Relaxed crystal structures

Ce3TiP5 (P63/mcm), relaxed in PBE:
{"group": "P6_3/mcm", "cell": {"a": 8.411, "c": 5.698}, "sites": [["Ce", "6g", 0.3838, 0, 0.25], ["Ti", "2b", 0, 0, 0], ["P", "4d", "1/3", "2/3", 0], ["P", "6g", 0.7483, 0, 0.25]]}

Ce3NbP5 (P63/mcm), relaxed in PBE:
{"group": "P6_3/mcm", "cell": {"a": 8.411, "c": 5.727}, "sites": [["Ce", "6g", 0.3829, 0, 0.25], ["Nb", "2b", 0, 0, 0], ["P", "4d", "1/3", "2/3", 0], ["P", "6g", 0.7418, 0, 0.25]]}

Ce3BeSi5 (P-62m), relaxed in PBE:
{"group": "P-62m", "cell": {"a": 6.895, "c": 4.221}, "sites": [["Ce", "3g", 0.663, 0, 0.5], ["Be", "1a", 0, 0, 0], ["Si", "2c", "1/3", "2/3", 0], ["Si", "3f", 0.3154, 0, 0]]}

Ce3Si5P (P-62m), relaxed in PBE:
{"group": "P-62m", "cell": {"a": 7.081, "c": 4.069}, "sites": [["Ce", "3g", 0.6734, 0, 0.5], ["P", "1a", 0, 0, 0], ["Si", "2c", "1/3", "2/3", 0], ["Si", "3f", 0.3382, 0, 0]]}

Ce3GeSi5 (P-62m), relaxed in PBE:
{"group": "P-62m", "cell": {"a": 7.126, "c": 4.126}, "sites": [["Ce", "3g", 0.6637, 0, 0.5], ["Ge", "1a", 0, 0, 0], ["Si", "2c", "1/3", "2/3", 0], ["Si", "3f", 0.3413, 0, 0]]}
